Relaxed structures from a DFT study of atomic F adsorbed on hydroxylated tetragonal SrTiO3(001), SrO-ended, with 3.3 OH that bridge two Sr and 3.3 lattice OH per nm²

They can include metastable forms and reference structures, such as a clean host or a free molecule. Learned potentials proposed many of the starting structures, and made any amorphous part.

A slab (FH16O64Sr24Ti16, net moment 1 μB), relaxed in r2SCAN+rVV10 with the first 52 atoms held:
121
Lattice="11.0046 0 0 0 11.0046 0 0 0 30" pbc="T T F"
H 7.202 3.811 5.001
H 1.052 4.454 5.002
H 1.699 9.312 5
H 6.559 9.95 5.001
O 7.132 3.881 5.954
O 1.125 4.382 5.954
O 1.627 9.383 5.953
O 6.628 9.88 5.954
H 8.071 2.937 6.75
H 2.567 8.441 6.75
H 5.689 10.823 6.749
H 0.185 5.322 6.752
O 5.189 0.32 7.47
O 8.568 2.433 7.471
O 10.689 5.822 7.472
O 3.065 7.939 7.47
Sr 2.659 0.046 7.571
O 10.838 0.168 7.592
O 2.918 2.586 7.591
Sr 0.096 2.71 7.569
Sr 5.461 2.849 7.569
Sr 2.797 5.41 7.571
Sr 8.16 5.549 7.572
O 5.336 5.67 7.591
O 8.421 8.091 7.593
Sr 5.598 8.211 7.57
Sr 10.963 8.352 7.569
Sr 8.299 10.91 7.571
O 6.912 4.096 9.231
O 1.341 4.164 9.23
O 1.41 9.598 9.231
O 6.843 9.667 9.232
Ti 10.989 0.018 9.427
O 6.875 1.38 9.446
Ti 2.769 2.735 9.428
O 9.629 4.127 9.438
Ti 5.487 5.519 9.428
O 1.373 6.882 9.445
Ti 8.273 8.237 9.431
O 4.128 9.629 9.438
Ti 5.491 0.014 9.511
O 1.373 1.379 9.488
Ti 8.268 2.739 9.513
O 4.128 4.127 9.488
Ti 10.993 5.516 9.513
O 6.875 6.882 9.488
Ti 2.765 8.243 9.513
O 9.63 9.63 9.49
O 4.135 1.363 9.721
O 9.615 1.387 9.721
O 4.112 6.889 9.72
O 9.636 6.866 9.723
Sr 2.703 0.033 11.435
Sr 0.048 2.721 11.435
Sr 5.473 2.806 11.435
O 2.584 2.909 11.421
O 8.095 2.889 11.43
O 0.146 5.364 11.424
O 5.684 5.375 11.436
Sr 2.784 5.454 11.435
Sr 8.211 5.504 11.441
Sr 5.522 8.211 11.437
Sr 0.001 8.297 11.437
O 2.609 8.403 11.425
O 0.149 10.84 11.428
O 5.659 10.856 11.432
Sr 8.293 10.987 11.432
O 8.068 8.417 11.46
O 4.135 1.368 13.148
O 9.614 1.38 13.144
O 4.121 6.893 13.139
O 9.62 6.881 13.131
Ti 5.509 0.001 13.349
O 4.119 4.125 13.328
Ti 11 0.017 13.43
O 1.371 1.38 13.352
O 6.873 1.374 13.445
Ti 2.777 2.729 13.414
Ti 8.278 2.755 13.372
O 9.632 4.124 13.379
Ti 10.996 5.517 13.358
O 1.368 6.884 13.409
Ti 2.788 8.243 13.359
Ti 8.268 8.227 13.355
O 4.109 9.64 13.401
O 9.62 9.625 13.372
Ti 5.484 5.503 13.458
O 6.894 6.896 13.487
O 6.911 4.096 13.634
O 1.331 4.17 13.616
O 1.409 9.597 13.617
O 6.828 9.657 13.633
Sr 2.652 0.055 15.29
O 10.867 0.165 15.265
O 2.894 2.603 15.259
Sr 0.114 2.708 15.298
Sr 5.433 2.83 15.293
Sr 2.776 5.391 15.303
O 5.263 5.596 15.262
O 8.558 8.283 15.306
Sr 0.026 8.351 15.319
Sr 8.328 10.928 15.274
O 5.156 0.291 15.402
O 8.608 2.469 15.381
Sr 8.124 5.545 15.433
O 10.682 5.815 15.37
O 3.057 7.93 15.386
Sr 5.621 8.185 15.387
H 8.066 2.903 16.125
H 0.169 5.317 16.104
H 2.594 8.449 16.122
H 5.708 10.848 16.09
F 6.745 9.97 16.846
O 7.07 3.735 16.9
O 1.095 4.391 16.911
O 1.686 9.401 16.921
O 7.382 7.274 16.953
H 7.559 8.147 17.328
H 7.109 3.814 17.854
H 1.011 4.469 17.863
H 1.755 9.345 17.875

A slab (FH16O64Sr24Ti16, net moment 1 μB), relaxed in r2SCAN+rVV10 with the first 52 atoms held:
121
Lattice="11.0046 0 0 0 11.0046 0 0 0 30" pbc="T T F"
H 7.202 3.811 5.001
H 1.052 4.454 5.002
H 1.699 9.312 5
H 6.559 9.95 5.001
O 7.132 3.881 5.954
O 1.125 4.382 5.954
O 1.627 9.383 5.953
O 6.628 9.88 5.954
H 8.071 2.937 6.75
H 2.567 8.441 6.75
H 5.689 10.823 6.749
H 0.185 5.322 6.752
O 5.189 0.32 7.47
O 8.568 2.433 7.471
O 10.689 5.822 7.472
O 3.065 7.939 7.47
Sr 2.659 0.046 7.571
O 10.838 0.168 7.592
O 2.918 2.586 7.591
Sr 0.096 2.71 7.569
Sr 5.461 2.849 7.569
Sr 2.797 5.41 7.571
Sr 8.16 5.549 7.572
O 5.336 5.67 7.591
O 8.421 8.091 7.593
Sr 5.598 8.211 7.57
Sr 10.963 8.352 7.569
Sr 8.299 10.91 7.571
O 6.912 4.096 9.231
O 1.341 4.164 9.23
O 1.41 9.598 9.231
O 6.843 9.667 9.232
Ti 10.989 0.018 9.427
O 6.875 1.38 9.446
Ti 2.769 2.735 9.428
O 9.629 4.127 9.438
Ti 5.487 5.519 9.428
O 1.373 6.882 9.445
Ti 8.273 8.237 9.431
O 4.128 9.629 9.438
Ti 5.491 0.014 9.511
O 1.373 1.379 9.488
Ti 8.268 2.739 9.513
O 4.128 4.127 9.488
Ti 10.993 5.516 9.513
O 6.875 6.882 9.488
Ti 2.765 8.243 9.513
O 9.63 9.63 9.49
O 4.135 1.363 9.721
O 9.615 1.387 9.721
O 4.112 6.889 9.72
O 9.636 6.866 9.723
Sr 0.041 2.719 11.441
Sr 5.476 2.775 11.441
O 2.606 2.933 11.421
O 8.105 2.891 11.429
O 0.136 5.342 11.42
O 5.668 5.337 11.422
Sr 2.759 5.506 11.437
Sr 8.232 5.512 11.439
Sr 5.483 8.25 11.437
O 2.623 8.395 11.387
O 8.089 8.423 11.421
O 0.128 10.854 11.42
O 5.658 10.867 11.428
Sr 2.711 10.988 11.443
Sr 0.031 8.29 11.454
Sr 8.283 10.984 11.452
O 4.128 1.365 13.142
O 4.121 6.873 13.124
O 9.633 6.87 13.127
O 9.613 1.373 13.168
O 1.369 1.394 13.334
O 6.87 6.889 13.295
Ti 5.503 0.015 13.361
O 6.87 1.394 13.416
Ti 2.763 2.744 13.424
Ti 8.277 2.739 13.366
O 4.141 4.134 13.371
O 9.631 4.112 13.393
Ti 5.468 5.533 13.433
Ti 10.992 5.518 13.357
O 1.367 6.86 13.389
Ti 8.28 8.24 13.439
O 4.15 9.629 13.415
O 9.623 9.626 13.395
Ti 0.006 0.005 13.452
Ti 2.766 8.237 13.509
O 6.92 4.103 13.642
O 1.349 4.166 13.625
O 1.4 9.62 13.564
O 6.86 9.681 13.636
O 8.335 8.029 15.249
Sr 2.699 0.073 15.277
O 10.924 0.162 15.282
O 2.909 2.602 15.256
Sr 0.115 2.723 15.319
Sr 5.455 2.832 15.293
Sr 2.781 5.457 15.308
Sr 8.14 5.519 15.339
O 5.367 5.729 15.265
O 2.945 8.018 15.322
Sr 5.564 8.264 15.315
O 5.204 0.321 15.379
O 8.586 2.437 15.401
O 10.668 5.764 15.357
Sr 10.961 8.291 15.372
Sr 8.344 10.899 15.354
H 8.065 2.916 16.125
H 0.189 5.302 16.101
H 5.702 10.838 16.121
O 7.096 3.837 16.902
O 1.13 4.418 16.892
H 2.65 8.922 16.861
O 6.629 9.913 16.885
O 2.344 9.712 17.354
F 0.052 8.721 17.585
H 1.417 9.421 17.63
H 1.039 4.559 17.835
H 6.588 9.932 17.842
H 7.144 3.786 17.858

A slab (H16O64Sr24Ti16), relaxed in r2SCAN+rVV10 with the first 52 atoms held:
120
Lattice="11.0046 0 0 0 11.0046 0 0 0 30" pbc="T T F"
H 7.202 3.811 5.001
H 1.052 4.454 5.002
H 1.699 9.312 5
H 6.559 9.95 5.001
O 7.132 3.881 5.954
O 1.125 4.382 5.954
O 1.627 9.383 5.953
O 6.628 9.88 5.954
H 8.071 2.937 6.75
H 2.567 8.441 6.75
H 5.689 10.823 6.749
H 0.185 5.322 6.752
O 5.189 0.32 7.47
O 8.568 2.433 7.471
O 10.689 5.822 7.472
O 3.065 7.939 7.47
Sr 2.659 0.046 7.571
O 10.838 0.168 7.592
O 2.918 2.586 7.591
Sr 0.096 2.71 7.569
Sr 5.461 2.849 7.569
Sr 2.797 5.41 7.571
Sr 8.16 5.549 7.572
O 5.336 5.67 7.591
O 8.421 8.091 7.593
Sr 5.598 8.211 7.57
Sr 10.963 8.352 7.569
Sr 8.299 10.91 7.571
O 6.912 4.096 9.231
O 1.341 4.164 9.23
O 1.41 9.598 9.231
O 6.843 9.667 9.232
Ti 10.989 0.018 9.427
O 6.875 1.38 9.446
Ti 2.769 2.735 9.428
O 9.629 4.127 9.438
Ti 5.487 5.519 9.428
O 1.373 6.882 9.445
Ti 8.273 8.237 9.431
O 4.128 9.629 9.438
Ti 5.491 0.014 9.511
O 1.373 1.379 9.488
Ti 8.268 2.739 9.513
O 4.128 4.127 9.488
Ti 10.993 5.516 9.513
O 6.875 6.882 9.488
Ti 2.765 8.243 9.513
O 9.63 9.63 9.49
O 4.135 1.363 9.721
O 9.615 1.387 9.721
O 4.112 6.889 9.72
O 9.636 6.866 9.723
Sr 2.69 0.051 11.443
Sr 0.044 2.723 11.437
Sr 5.458 2.816 11.44
O 2.606 2.88 11.438
O 8.069 2.883 11.435
O 0.154 5.366 11.427
O 5.679 5.367 11.438
Sr 2.774 5.452 11.446
Sr 5.559 8.182 11.44
Sr 10.972 8.306 11.428
O 2.62 8.413 11.436
O 8.074 8.394 11.429
O 0.18 10.872 11.412
O 5.643 10.86 11.444
Sr 8.312 10.949 11.414
Sr 8.209 5.546 11.452
O 9.638 6.883 13.13
O 9.582 1.357 13.151
O 4.123 6.895 13.161
O 4.141 1.33 13.257
O 4.132 4.102 13.32
O 9.673 4.081 13.325
O 9.651 9.643 13.276
Ti 5.519 10.986 13.282
Ti 10.987 0.021 13.41
O 1.363 1.399 13.37
Ti 2.75 2.757 13.445
Ti 8.28 2.805 13.369
Ti 10.956 5.537 13.372
O 1.36 6.888 13.413
Ti 2.752 8.236 13.355
O 6.84 1.364 13.502
Ti 5.486 5.505 13.452
O 6.884 6.882 13.493
Ti 8.277 8.233 13.456
O 4.128 9.643 13.49
O 1.352 4.182 13.649
O 1.423 9.612 13.609
O 6.842 9.655 13.581
O 6.931 4.104 13.653
Sr 8.332 10.981 15.121
Sr 2.686 0.056 15.263
O 10.839 0.145 15.253
O 2.906 2.6 15.289
Sr 0.1 2.712 15.308
Sr 5.439 2.797 15.263
Sr 2.778 5.383 15.345
O 5.253 5.548 15.257
Sr 5.5 8.179 15.323
O 8.513 8.347 15.268
Sr 10.999 8.388 15.303
O 8.611 2.468 15.383
O 10.577 5.824 15.373
O 2.983 7.91 15.393
O 5.338 0.095 15.708
Sr 7.869 5.728 15.714
H 8.079 2.897 16.124
H 0.084 5.341 16.092
H 2.548 8.458 16.126
H 5.522 0.013 16.649
O 7.016 3.654 16.948
O 1.057 4.409 16.909
O 1.687 9.449 16.922
O 6.655 7.249 17.221
H 7.255 7.803 17.727
H 6.985 3.774 17.899
H 0.996 4.469 17.864
H 1.768 9.358 17.872
